Relaxed crystal structures

MgGa2Ge2 (P-3m1), relaxed in r2SCAN+rVV10:
{"group": "P-3m1", "cell": {"a": 4.075, "c": 6.876}, "sites": [["Mg", "1a", 0, 0, 0], ["Ga", "2d", "1/3", "2/3", 0.3657], ["Ge", "2d", "1/3", "2/3", 0.7615]]}

MgGa4 (P-3m1), relaxed in r2SCAN+rVV10:
{"group": "P-3m1", "cell": {"a": 3.113, "c": 10.938}, "sites": [["Mg", "1a", 0, 0, 0], ["Ga", "2d", "1/3", "2/3", 0.2062], ["Ga", "2d", "1/3", "2/3", 0.6004]]}

MgIr2Ga2 (P-3m1), relaxed in r2SCAN+rVV10:
{"group": "P-3m1", "cell": {"a": 4.295, "c": 5.037}, "sites": [["Mg", "1a", 0, 0, 0], ["Ga", "2d", "1/3", "2/3", 0.3408], ["Ir", "2d", "1/3", "2/3", 0.8309]]}

MgPt2Ga2 (P-3m1), relaxed in r2SCAN+rVV10:
{"group": "P-3m1", "cell": {"a": 4.342, "c": 5.111}, "sites": [["Mg", "1a", 0, 0, 0], ["Ga", "2d", "1/3", "2/3", 0.3434], ["Pt", "2d", "1/3", "2/3", 0.8269]]}

MgIn4 (P-3m1), relaxed in r2SCAN+rVV10:
{"group": "P-3m1", "cell": {"a": 3.296, "c": 13.078}, "sites": [["Mg", "1a", 0, 0, 0], ["In", "2d", "1/3", "2/3", 0.1887], ["In", "2d", "1/3", "2/3", 0.6073]]}

MgAl2Si2 (P-3m1), relaxed in r2SCAN+rVV10:
{"group": "P-3m1", "cell": {"a": 4.06, "c": 6.647}, "sites": [["Mg", "1a", 0, 0, 0], ["Al", "2d", "1/3", "2/3", 0.3661], ["Si", "2d", "1/3", "2/3", 0.7553]]}

MgBe2Si2 (P-3m1), relaxed in r2SCAN+rVV10:
{"group": "P-3m1", "cell": {"a": 3.505, "c": 7.114}, "sites": [["Mg", "1a", 0, 0, 0], ["Be", "2d", "1/3", "2/3", 0.4249], ["Si", "2d", "1/3", "2/3", 0.7301]]}

MgAl4 (P-3m1), relaxed in r2SCAN+rVV10:
{"group": "P-3m1", "cell": {"a": 2.897, "c": 11.724}, "sites": [["Mg", "1a", 0, 0, 0], ["Al", "2d", "1/3", "2/3", 0.2094], ["Al", "2d", "1/3", "2/3", 0.5971]]}

Mg2AlSi2 (P-3m1), relaxed in r2SCAN:
{"group": "P-3m1", "cell": {"a": 4.347, "c": 5.825}, "sites": [["Al", "1a", 0, 0, 0], ["Mg", "2d", "1/3", "2/3", 0.3377], ["Si", "2d", "1/3", "2/3", 0.8168]]}

MgPb2Bi2 (P-3m1), relaxed in r2SCAN:
{"group": "P-3m1", "cell": {"a": 4.448, "c": 9.662}, "sites": [["Mg", "1a", 0, 0, 0], ["Bi", "2d", "1/3", "2/3", 0.1774], ["Pb", "2d", "1/3", "2/3", 0.6392]]}

Mg2InBi2 (P-3m1), relaxed in r2SCAN:
{"group": "P-3m1", "cell": {"a": 4.744, "c": 7.718}, "sites": [["In", "1a", 0, 0, 0], ["Mg", "2d", "1/3", "2/3", 0.3755], ["Bi", "2d", "1/3", "2/3", 0.7646]]}

MgPb4 (P-3m1), relaxed in r2SCAN+rVV10:
{"group": "P-3m1", "cell": {"a": 3.47, "c": 13.731}, "sites": [["Mg", "1a", 0, 0, 0], ["Pb", "2d", "1/3", "2/3", 0.1827], ["Pb", "2d", "1/3", "2/3", 0.6067]]}

MgAl2Ge2 (P-3m1), relaxed in r2SCAN+rVV10:
{"group": "P-3m1", "cell": {"a": 4.087, "c": 6.739}, "sites": [["Mg", "1a", 0, 0, 0], ["Al", "2d", "1/3", "2/3", 0.3678], ["Ge", "2d", "1/3", "2/3", 0.7582]]}
